Relaxed structures: amorphous Al81Si19 oxide

A learned potential made each cell by melting and quenching, and DFT then relaxed it at 0 K.

A cell of the glass, with its volume free (Al32O64Si8), relaxed in r2SCAN+rVV10:
104
Lattice="10.526 0 0 0 10.526 0 0 0 10.526" pbc="T T T"
Al 5.593 6.75 0.076
O 9.85 9.739 0.13
O 10.499 7.329 0.201
Al 6.296 9.629 0.156
Al 5.949 1.699 0.282
Al 9.242 3.629 0.382
Si 2.709 6.21 0.495
O 4.981 0.207 0.616
O 3.421 4.756 0.56
O 4.868 2.943 0.823
O 4.045 7.117 1.014
O 1.345 3.222 1.143
O 9.166 5.193 1.252
O 6.839 6.523 1.265
Si 2.55 9.915 1.379
O 2.515 0.993 1.472
O 1.608 6.228 1.716
Al 10.203 6.528 1.72
O 6.521 9.161 1.861
Al 9.931 9.48 1.883
O 8.346 3.101 1.981
Al 4.247 4.061 2.033
Al 7.539 4.951 2.016
O 6.511 1.338 2.217
Si 1.831 2.217 2.278
O 9.132 7.993 2.34
O 1.181 9.495 2.298
O 9.178 0.492 2.395
O 3.727 9.351 2.41
Al 5.323 10.472 2.459
O 5.909 4.41 2.612
Si 8.003 1.68 2.671
Al 7.28 7.715 2.675
Al 3.881 7.552 2.786
O 3.096 3.005 3.064
O 3.739 5.6 3.119
O 0.859 1.76 3.467
Al 1.799 5.993 3.548
O 7.683 5.983 3.528
O 10.517 6.049 3.522
O 5.458 7.415 3.553
Al 5.482 5.569 3.853
O 2.397 7.649 3.896
O 4.865 0.512 4.103
Al 1.61 9.221 4.074
Al 10.047 0.906 4.208
O 8.342 1.677 4.256
O 7.453 8.533 4.344
O 10.38 9.595 4.412
Al 9.119 5.668 4.58
Al 3.047 3.471 4.768
O 2.035 4.931 4.922
O 4.72 3.89 5.108
Al 9.04 8.605 5.064
O 2.554 10.218 5.131
O 8.777 4.149 5.207
Al 6.079 7.885 5.334
Si 4.126 10.467 5.413
O 5.638 6.091 5.536
O 9.16 6.976 5.795
O 10.032 1.393 5.904
Al 8.554 2.606 5.854
O 4.999 9.179 5.892
O 2.341 3.009 6.346
Si 5.069 4.833 6.424
O 8.613 9.232 6.598
O 7.284 1.582 6.699
Al 2.076 4.83 6.699
O 4.161 1.092 6.772
O 6.588 7.667 7.114
O 3.711 5.21 7.205
O 6.22 4.127 7.287
O 0.556 5.297 7.301
Al 8.338 7.438 7.396
Al 7.867 10.524 7.386
O 9.44 3.146 7.543
Al 5.76 1.456 7.609
Al 10.301 1.567 7.586
Al 2.791 2.011 7.704
Al 5.364 8.709 7.945
O 3.664 8.687 8.03
Si 9.886 4.627 8.117
O 6.239 10.301 8.074
O 8.5 5.557 8.155
O 9.163 0.549 8.4
O 1.253 1.539 8.462
O 0.687 8.648 8.516
Al 7.031 4.594 8.785
O 8.645 8.142 8.966
Al 2.337 8.335 9.022
O 5.387 2.31 9.074
O 2.861 3.147 9.104
O 2.397 6.638 9.545
O 10.52 4.238 9.589
O 5.554 5.254 9.61
Si 10.084 8.388 9.628
O 5.851 8.243 9.703
Al 4.378 3.766 9.839
Al 1.159 2.819 9.935
O 7.712 3.577 10.006
Al 9.066 0.688 10.118
O 7.36 0.555 10.407
O 10.039 2.039 10.513
O 2.44 9.293 10.491

A cell of the glass, with its volume free (Al32O64Si8), relaxed in r2SCAN+rVV10:
104
Lattice="10.4361 0 0 0 10.4361 0 0 0 10.4361" pbc="T T T"
Al 7.788 1.518 0.145
O 9.017 4.844 0.114
O 0.176 8.964 0.131
Al 2.794 5.688 0.241
O 9.248 0.617 0.539
O 6.966 5.86 0.71
O 1.203 6.449 0.681
O 5.478 8.227 0.709
Si 2.3 2.877 0.783
Al 5.301 6.411 1.058
Al 3.701 8.787 1.057
O 4.359 0.124 1.153
O 8.45 7.975 1.215
O 7.402 2.66 1.44
O 2.557 4.337 1.364
Al 7.784 4.484 1.452
O 3.47 6.95 1.548
Al 9.931 8.808 1.759
Al 6.822 8.289 1.912
O 2.255 1.638 2.013
Al 1.731 6.543 2.336
Si 3.676 0.733 2.526
O 2.809 9.561 2.58
O 4.749 2.076 2.732
O 6.249 4.406 2.75
O 8.964 4.885 2.698
O 5.997 6.93 2.741
O 0.008 10.228 2.708
O 0.652 7.863 2.778
Al 6.521 2.658 3.033
O 7.157 9.529 3.047
Al 0.737 1.36 3.057
O 0.306 2.969 3.284
Al 1.3 9.283 3.598
O 2.024 5.629 3.734
Si 9.462 3.81 3.755
Si 6.081 5.678 3.794
O 8.31 2.645 4
O 3.789 0.58 4.205
O 4.619 5.646 4.463
O 8.793 7.936 4.522
Si 7.552 8.997 4.535
O 1.326 0.596 4.591
Al 4.431 2.18 4.697
O 6.131 2.31 4.752
Si 3.107 5.191 4.793
O 7.268 5.612 4.802
O 3.271 3.536 5.023
O 9.788 4.611 5.184
O 6.345 8.153 5.192
O 1.847 8.661 5.234
Al 8.764 6.323 5.331
O 7.824 10.372 5.394
Al 2.951 10.16 5.526
Al 7.646 2.045 5.615
O 2.703 5.761 6.237
Al 0.696 0.95 6.305
O 4.339 9.541 6.344
O 9.461 1.567 6.447
O 0.035 6.95 6.363
O 4.22 1.784 6.489
Si 0.776 8.389 6.507
O 10.195 9.674 6.466
O 1.189 2.703 6.613
Al 9.88 3.427 6.633
Al 5.458 8.273 6.622
O 8.046 3.456 6.702
Al 2.932 3.008 6.781
Al 8.586 0.027 7
O 2.167 0.278 6.979
O 8.214 6.234 7.083
O 6.884 1.324 7.246
Al 5.202 0.446 7.316
O 5.107 6.748 7.474
Al 3.524 5.838 7.738
O 6.328 9.36 7.729
Al 9.826 6.114 7.796
O 3.698 4.049 8.015
Al 6.729 6.137 8.038
O 1.519 8.432 7.955
O 10.22 4.42 8.086
Al 7.199 2.938 8.179
O 6.345 4.508 8.508
O 8.776 9.884 8.718
Al 2.4 10.009 8.651
O 4.134 0.276 8.776
O 2.457 6.286 9.035
O 0.862 0.48 9.052
O 7.313 7.393 9.209
O 8.571 2.521 9.294
O 9.948 6.974 9.259
Al 7.117 9.164 9.266
Al 4.843 3.791 9.41
O 5.935 2.367 9.495
Al 9.941 3.643 9.689
Al 1.228 7.613 9.685
Si 10.043 10.295 9.802
O 2.671 8.849 10.067
Al 4.921 1.03 10.16
O 6.653 0.138 10.268
O 3.654 2.491 10.349
O 4.529 5.275 10.344
O 0.894 2.899 10.433
Al 8.504 6.604 10.381

A cell of the glass, with its volume free (Al32O64Si8), relaxed in r2SCAN+rVV10:
104
Lattice="10.6899 0 0 0 10.6899 0 0 0 10.6899" pbc="T T T"
Al 9.617 7.541 0.141
O 3.737 6.731 0.185
O 5.052 0.696 0.262
Al 1.293 9.754 0.259
O 1.131 2.865 0.383
Al 4.585 5.111 0.447
O 1.703 7.992 0.421
O 0.551 0.545 0.813
O 7.298 2.002 0.835
Al 10.579 4.015 0.947
O 8.081 7.247 1.026
O 3.339 3.989 1.174
Al 3.502 8.156 1.329
O 2.89 9.957 1.266
Al 7.047 5.869 1.505
O 5.073 8.964 1.533
Si 4.461 10.489 1.486
O 10.318 7.372 1.829
O 9.83 2.742 1.967
O 0.928 4.947 2.091
O 5.381 5.487 2.051
Al 0.476 1.594 2.193
Al 8.089 2.707 2.181
O 7.9 4.486 2.397
Al 1.059 6.664 2.457
Al 2.384 4 2.656
O 2.677 7.391 2.695
Al 8.765 7.836 2.658
O 8.778 9.622 2.67
O 4.716 0.669 2.814
O 1.663 2.497 3.227
O 7.435 6.828 3.417
O 7.709 1.523 3.533
Al 7.579 10.454 3.568
O 10.688 0.775 3.709
Al 5.034 5.283 3.764
O 3.272 4.969 3.876
O 6.204 9.519 4.137
Al 7.891 4.946 4.192
O 1.034 6.519 4.245
Al 2.977 6.754 4.348
O 9.689 8.097 4.289
Al 10.102 9.878 4.291
O 4.791 6.951 4.414
Al 4.867 10.672 4.391
Al 6.36 7.733 4.612
O 6.279 4.623 4.691
O 3.423 9.885 4.801
Al 0.874 1.994 4.882
O 8.711 3.464 4.947
O 9.349 5.691 5.076
Si 10.411 6.925 5.145
Al 8.471 1.751 5.187
O 8.523 10.4 5.165
O 0.832 9.539 5.257
O 0.824 3.728 5.608
O 5.285 1.132 5.697
Si 2.314 9.3 5.772
O 2.646 7.655 5.875
O 10.139 1.617 6.049
O 2.174 1.708 6.024
Al 9.894 4.229 6.036
O 7.347 7.874 6.004
Al 3.815 1.718 6.459
Al 7.829 9.377 6.623
O 0.142 7.059 6.667
O 7.764 1.584 6.824
O 3.901 3.381 6.866
Al 1.97 3.462 7.001
Al 1.763 6.813 7.219
O 2.439 5.215 7.316
O 2.485 9.77 7.288
Al 6.141 1.074 7.426
Al 9.359 1.061 7.49
O 6.407 10.005 7.514
O 10.053 4.381 7.76
O 9.035 9.987 7.794
Al 4.132 4.785 7.874
O 4.176 0.885 7.968
O 5.354 5.97 7.952
O 7.848 5.359 8.466
Si 3.298 10.325 8.56
O 1.759 2.79 8.712
O 2.272 7.515 8.682
O 6.384 1.87 8.983
Si 9.371 5.185 9.003
Si 6.57 6.187 8.98
Al 6.088 9.256 9.108
O 9.957 1.147 9.163
O 6.891 7.758 9.175
O 4.349 9.349 9.294
O 9.932 6.658 9.4
O 2.016 0.061 9.547
O 3.996 4.329 9.564
Al 9.092 10.258 9.57
Al 0.906 1.56 9.83
Si 2.258 6.811 10.089
O 7.328 10.39 10.071
Al 2.41 3.814 10.191
O 1.547 5.383 10.199
Si 6.513 1.193 10.412
O 9.432 4.383 10.422
O 10.147 9.191 10.428
O 6.27 5.548 10.513
